Relaxed crystal structures

TlTa2Se4 (P3m1), relaxed in vdW-DF-cx:
{"group": "P3m1", "cell": {"a": 3.447, "c": 15.488}, "sites": [["Tl", "1a", 0, 0, 0], ["Ta", "1a", 0, 0, 0.2751], ["Ta", "1b", "1/3", "2/3", 0.716], ["Se", "1c", "2/3", "1/3", 0.1664], ["Se", "1c", "2/3", "1/3", 0.382], ["Se", "1c", "2/3", "1/3", 0.6093], ["Se", "1c", "2/3", "1/3", 0.8247]]}

Cu3TaSe4 (P-43m), relaxed in vdW-DF-cx:
{"group": "P-43m", "cell": {"a": 5.605}, "sites": [["Ta", "1a", 0, 0, 0], ["Cu", "3d", 0.5, 0, 0], ["Se", "4e", 0.2533, 0.2533, 0.2533]]}

Li2CuTaSe4 (I222), relaxed in vdW-DF-cx:
{"group": "I222", "cell": {"a": 5.743, "b": 6.078, "c": 10.471}, "sites": [["Ta", "2a", 0, 0, 0], ["Cu", "2b", 0.5, 0, 0], ["Li", "2c", 0, 0, 0.5], ["Li", "2d", 0, 0.5, 0], ["Se", "8k", 0.2437, 0.2284, 0.1345]]}

LiCu2TaSe4 (I-42m), relaxed in vdW-DF-cx:
{"group": "I-42m", "cell": {"a": 5.673, "c": 10.829}, "sites": [["Ta", "2a", 0, 0, 0], ["Li", "2b", 0, 0, 0.5], ["Cu", "4c", 0, 0.5, 0], ["Se", "8i", 0.2416, 0.2416, 0.1352]]}

NaCu2TaSe4 (I-42m), relaxed in vdW-DF-cx:
{"group": "I-42m", "cell": {"a": 5.899, "c": 10.511}, "sites": [["Ta", "2a", 0, 0, 0], ["Na", "2b", 0, 0, 0.5], ["Cu", "4c", 0, 0.5, 0], ["Se", "8i", 0.2289, 0.2289, 0.1404]]}

LiCu2TaSe4 (P-42m), relaxed in vdW-DF-cx:
{"group": "P-42m", "cell": {"a": 5.601, "c": 6.176}, "sites": [["Ta", "1a", 0, 0, 0], ["Li", "1c", 0, 0, 0.5], ["Cu", "2e", 0.5, 0, 0], ["Se", "4n", 0.2508, 0.2508, 0.2304]]}

CuZnTaSe4 (I222), relaxed in vdW-DF-cx:
{"group": "I222", "cell": {"a": 5.589, "b": 5.779, "c": 10.749}, "sites": [["Ta", "2a", 0, 0, 0], ["Cu", "2b", 0.5, 0, 0], ["Zn", "2d", 0, 0.5, 0], ["Se", "8k", 0.2484, 0.2416, 0.1327]]}

LiCu2TaSe4 (I-42m), relaxed in r2SCAN+rVV10:
{"group": "I-42m", "cell": {"a": 5.693, "c": 10.953}, "sites": [["Ta", "2a", 0, 0, 0], ["Li", "2b", 0, 0, 0.5], ["Cu", "4c", 0, 0.5, 0], ["Se", "8i", 0.2419, 0.2419, 0.1312]]}
